Relaxed surfaces of SrErFeCuO5 (P4mm)

Miller indices refer to the conventional cell with roughly a = 3.8 Å, c = 7.7 Å. A slab's termination, or an adsorbate's site, needn't be the most stable one. Unless it was free, the lattice is the bulk crystal's, which may come from another functional.

A (102) slab (8 Cu, 8 Er, 8 Fe, 40 O and 8 Sr atoms), relaxed in r2SCAN+U with the first 30 atoms held:
72
Lattice="7.5944 0 0 3.7972 10.7948 0 0 0 25.8253" pbc="T T F"
Sr 3.797 2.619 11.41
Sr 7.594 2.619 11.41
O 3.797 10.683 11.379
O 7.594 10.683 11.379
Cu 5.696 10.79 11.484
Cu 9.493 10.79 11.484
Fe 5.696 5.612 11.702
Fe 9.493 5.612 11.702
Er 3.797 8.293 11.684
Er 7.594 8.293 11.684
O 3.797 6.021 12.106
O 7.594 6.021 12.106
O 5.696 9.348 12.728
O 9.493 9.348 12.728
O 1.899 1.624 13.097
O 5.696 1.624 13.097
O 1.899 4.685 13.456
O 5.696 4.685 13.456
O 3.797 8.012 14.077
O 7.594 8.012 14.077
Sr 3.797 10.742 14.109
Sr 7.594 10.742 14.109
Cu 5.696 8.118 14.183
Cu 9.493 8.118 14.183
Fe 1.899 2.941 14.4
Fe 5.696 2.941 14.4
Er 3.797 5.621 14.383
Er 7.594 5.621 14.383
O 3.797 3.349 14.805
O 7.594 3.349 14.805
O 5.696 6.609 8.081
O 9.493 6.609 8.081
O 5.696 10.089 8.249
O 9.493 10.089 8.249
O 3.797 2.542 8.56
O 7.594 2.542 8.56
Cu 1.899 2.569 8.759
Cu 5.696 2.569 8.759
Sr 3.797 5.383 8.782
Sr 7.594 5.383 8.782
Fe 5.696 8.222 8.927
Fe 9.493 8.222 8.927
Er 3.797 0.045 9.002
Er 7.594 0.045 9.002
O 3.797 8.627 9.472
O 7.594 8.627 9.472
O 1.899 1.316 10.174
O 5.696 1.316 10.174
O 1.899 4.27 10.422
O 5.696 4.27 10.422
O 5.696 7.382 10.877
O 9.493 7.382 10.877
O 5.696 6.687 15.512
O 9.493 6.687 15.512
O 1.899 1.687 15.898
O 5.696 1.687 15.898
O 5.696 9.556 16.262
O 9.493 9.556 16.262
Sr 3.797 8.008 16.661
Sr 7.594 8.008 16.661
O 3.797 5.381 16.771
O 7.594 5.381 16.771
Cu 1.899 5.291 16.89
Cu 5.696 5.291 16.89
Er 3.797 2.943 17.042
Er 7.594 2.943 17.042
Fe 1.899 0.366 17.197
Fe 5.696 0.366 17.197
O 3.797 0.702 17.72
O 7.594 0.702 17.72
O 1.899 3.648 17.827
O 5.696 3.648 17.827

A (101) slab (8 Cu, 8 Er, 8 Fe, 40 O and 8 Sr atoms), relaxed in r2SCAN+U with the first 26 atoms held:
72
Lattice="7.5944 0 0 0 8.5599 0 0 0 29.0126" pbc="T T F"
Cu 1.899 0.836 12.001
Cu 5.696 0.836 12.001
O 1.899 5.908 12.393
O 5.696 5.908 12.393
O 1.899 2.891 13.018
O 5.696 2.891 13.018
Er 0 7.089 12.978
Er 3.797 7.089 12.978
O 1.899 8.419 13.636
O 5.696 8.419 13.636
Fe 1.899 4.551 13.84
Fe 5.696 4.551 13.84
O 0 5.066 14.095
O 3.797 5.066 14.095
Sr 0 1.618 14.506
Sr 3.797 1.618 14.506
O 0 7.577 15.337
O 3.797 7.577 15.337
Cu 1.899 7.711 15.404
Cu 5.696 7.711 15.404
O 1.899 4.224 15.796
O 5.696 4.224 15.796
O 1.899 1.206 16.421
O 5.696 1.206 16.421
Er 0 5.405 16.381
Er 3.797 5.405 16.381
O 0 2.618 8.242
Sr 0.001 5.146 8.246
O 3.797 2.142 8.55
Cu 1.899 2.495 8.579
Cu 5.695 2.494 8.578
O 1.86 7.638 9.009
O 5.733 7.639 9.009
Er 3.796 0.126 9.558
Er 0 0.173 9.683
O 1.765 4.525 9.716
O 5.829 4.526 9.716
O 1.77 1.605 10.272
O 5.825 1.606 10.272
Fe 1.938 6.244 10.419
Fe 5.657 6.245 10.419
O 0 6.719 10.673
O 3.797 6.694 10.718
Sr 3.797 3.36 10.949
Sr 0 3.324 11.215
O 3.797 0.664 11.804
O 0 0.634 11.952
O 1.887 6.725 17.056
O 5.707 6.725 17.056
Fe 1.877 2.866 17.222
Fe 5.717 2.866 17.222
O 0 3.417 17.525
O 3.797 3.38 17.493
Sr 3.797 8.527 17.861
Sr 0 8.417 18.077
O 0 5.864 18.71
O 3.797 5.919 18.709
Cu 1.887 5.978 18.857
Cu 5.708 5.978 18.857
O 1.871 2.515 19.136
O 5.723 2.515 19.135
Er 3.797 3.706 19.717
Er 0 3.867 19.802
O 2.083 8.225 19.799
O 5.512 8.225 19.799
O 2.023 4.912 20.466
O 5.572 4.912 20.466
Fe 1.889 1.317 20.575
Fe 5.706 1.317 20.575
O 0 1.785 20.988
O 3.798 1.79 21.036
Sr 3.797 6.85 20.984

A (103) slab (10 Cu, 10 Er, 10 Fe, 50 O and 10 Sr atoms, net moment 0.7 μB), relaxed in r2SCAN+U with the first 28 atoms held:
90
Lattice="7.5944 0 0 0 13.734 0 0 0 26.2081" pbc="T T F"
Cu 1.899 1.571 11.209
Cu 5.696 1.571 11.209
Sr 0 4.158 11.651
Sr 3.797 4.158 11.651
O 1.899 8.932 11.942
O 5.696 8.932 11.942
O 1.899 13.646 12.145
O 5.696 13.646 12.145
Fe 1.899 7.036 12.526
Fe 5.696 7.036 12.526
O 0 7.357 13.003
O 3.797 7.357 13.003
Er 0 9.668 13.035
Er 3.797 9.668 13.035
O 1.899 2.851 13.11
O 5.696 2.851 13.11
O 0 12.072 13.205
O 3.797 12.072 13.205
Cu 1.899 12.155 13.33
Cu 5.696 12.155 13.33
Sr 0 1.008 13.772
Sr 3.797 1.008 13.772
O 1.899 5.782 14.063
O 5.696 5.782 14.063
O 1.899 10.497 14.266
O 5.696 10.497 14.266
Fe 1.899 3.886 14.647
Fe 5.696 3.886 14.647
O 1.899 1.503 7.915
O 5.696 1.504 7.915
Fe 1.899 13.542 8.567
Fe 5.696 13.541 8.565
O 0.001 13.633 8.745
O 3.796 13.633 8.745
O 0 4.617 8.814
O 3.797 4.617 8.814
Er 0 2.251 8.86
Er 3.798 2.251 8.86
Cu 1.899 4.686 8.995
Cu 5.696 4.687 8.995
O 1.899 8.685 9.108
O 5.696 8.685 9.108
Sr 0 7.313 9.614
Sr 3.797 7.313 9.614
O 1.899 12.112 9.777
O 5.696 12.111 9.776
O 1.899 3.115 10.138
O 5.696 3.115 10.138
Fe 1.899 10.063 10.274
Fe 5.696 10.063 10.275
O 0 10.483 10.864
O 3.797 10.483 10.864
Er 0 12.711 10.896
Er 3.798 12.711 10.896
O 0 1.497 11.029
O 3.797 1.497 11.029
O 1.899 5.968 10.998
O 5.696 5.968 10.999
O 0.001 4.214 15.177
O 3.796 4.214 15.177
Er 0.005 6.518 15.156
Er 3.792 6.518 15.156
O 3.801 8.877 15.299
O 7.591 8.877 15.299
O 1.899 13.33 15.448
O 5.696 13.333 15.443
Cu 1.899 9.021 15.484
Cu 5.696 9.034 15.493
O 1.899 2.472 15.955
O 5.696 2.48 15.966
Sr 0.005 11.567 15.968
Sr 3.792 11.567 15.968
O 1.899 7.303 16.465
O 5.696 7.309 16.483
Fe 1.899 0.83 16.819
Fe 5.696 0.831 16.816
Er 0.006 3.398 17.278
Er 3.792 3.398 17.278
O 1.899 10.167 17.339
O 5.696 10.159 17.337
O 3.798 1.042 17.412
O 7.593 1.042 17.412
O 3.821 5.823 17.447
O 7.571 5.823 17.447
Cu 5.696 5.755 17.55
Cu 1.899 5.742 17.577
Sr 0.005 8.675 17.798
Sr 3.792 8.675 17.798
O 1.899 3.984 18.212
O 5.696 4.028 18.209

A (103) slab (10 Cu, 10 Er, 10 Fe, 50 O and 10 Sr atoms, net moment 0.8 μB), relaxed in r2SCAN+U with the first 28 atoms held:
90
Lattice="7.5944 0 0 0 13.734 0 0 0 26.2081" pbc="T T F"
Cu 1.899 1.571 11.209
Cu 5.696 1.571 11.209
Sr 0 4.158 11.651
Sr 3.797 4.158 11.651
O 1.899 8.932 11.942
O 5.696 8.932 11.942
O 1.899 13.646 12.145
O 5.696 13.646 12.145
Fe 1.899 7.036 12.526
Fe 5.696 7.036 12.526
O 0 7.357 13.003
O 3.797 7.357 13.003
Er 0 9.668 13.035
Er 3.797 9.668 13.035
O 1.899 2.851 13.11
O 5.696 2.851 13.11
O 0 12.072 13.205
O 3.797 12.072 13.205
Cu 1.899 12.155 13.33
Cu 5.696 12.155 13.33
Sr 0 1.008 13.772
Sr 3.797 1.008 13.772
O 1.899 5.782 14.063
O 5.696 5.782 14.063
O 1.899 10.497 14.266
O 5.696 10.497 14.266
Fe 1.899 3.886 14.647
Fe 5.696 3.886 14.647
O 1.899 1.534 7.918
O 5.696 1.608 7.898
Fe 5.696 13.505 8.458
Fe 1.899 13.564 8.577
Er 3.817 2.227 8.839
Er 7.575 2.227 8.839
O 0.065 13.653 8.761
O 3.733 13.653 8.761
O 0 4.651 8.852
O 3.797 4.651 8.852
Cu 1.899 4.691 9.059
Cu 5.696 4.691 9.053
O 1.899 8.703 9.101
O 5.696 8.706 9.103
Sr 3.799 7.367 9.64
Sr 7.592 7.367 9.64
O 1.899 12.105 9.774
O 5.696 12.066 9.802
O 1.899 3.137 10.17
O 5.696 3.141 10.176
Fe 1.899 10.082 10.27
Fe 5.696 10.09 10.271
O 0.013 10.473 10.878
O 3.784 10.473 10.878
Er 3.807 12.709 10.862
Er 7.584 12.709 10.862
O 3.8 1.503 11.045
O 7.592 1.503 11.045
O 1.899 5.979 10.994
O 5.696 5.979 10.993
Er 0 6.519 15.148
Er 3.797 6.519 15.148
O 0 4.217 15.18
O 3.797 4.217 15.18
O 0 8.877 15.308
O 3.797 8.877 15.308
Cu 1.899 9.035 15.496
Cu 5.696 9.035 15.495
O 1.899 13.329 15.466
O 5.696 13.33 15.465
O 1.899 2.48 15.967
O 5.696 2.48 15.967
Sr 0 11.572 15.965
Sr 3.797 11.572 15.965
O 1.899 7.303 16.476
O 5.696 7.302 16.476
Fe 1.899 0.836 16.829
Fe 5.696 0.836 16.829
Er 0 3.403 17.278
Er 3.797 3.403 17.278
O 1.899 10.156 17.341
O 5.696 10.156 17.341
O 0 1.053 17.427
O 3.797 1.053 17.427
O 0 5.824 17.452
O 3.797 5.824 17.452
Cu 1.899 5.754 17.557
Cu 5.696 5.754 17.557
Sr 0 8.671 17.802
Sr 3.797 8.671 17.802
O 1.899 4.021 18.212
O 5.696 4.021 18.212

A (001) slab (4 Cu, 4 Er, 4 Fe, 20 O and 4 Sr atoms, net moment 0.9 μB), relaxed in r2SCAN+U with the first 12 atoms held:
36
Lattice="5.3701 0 0 0 5.3701 0 0 0 28.8906" pbc="T T F"
Sr 0 0 13.039
Sr 2.685 2.685 13.039
O 2.685 0 13.519
O 0 2.685 13.519
Fe 2.685 0 15.372
Fe 0 2.685 15.372
O 1.343 1.343 15.947
O 4.028 1.343 15.947
O 1.343 4.028 15.947
O 4.028 4.028 15.947
Er 0 0 17.264
Er 2.685 2.685 17.264
Fe 2.685 0 7.812
Fe 0 2.685 7.988
O 1.304 1.381 8.26
O 4.066 1.381 8.26
O 1.304 3.99 8.26
O 4.066 3.99 8.26
Er 0 0 9.596
Er 2.685 2.685 9.596
O 1.344 1.341 11.064
O 4.026 1.341 11.064
O 1.344 4.029 11.064
O 4.026 4.029 11.064
Cu 2.685 0 11.215
Cu 0 2.685 11.219
O 1.343 1.343 18.72
O 4.028 1.343 18.72
O 1.343 4.028 18.72
O 4.028 4.028 18.72
Cu 2.685 0 19.049
Cu 0 2.685 19.049
Sr 0 0 20.757
Sr 2.685 2.685 20.757
O 2.685 0 21.054
O 0 2.685 21.054
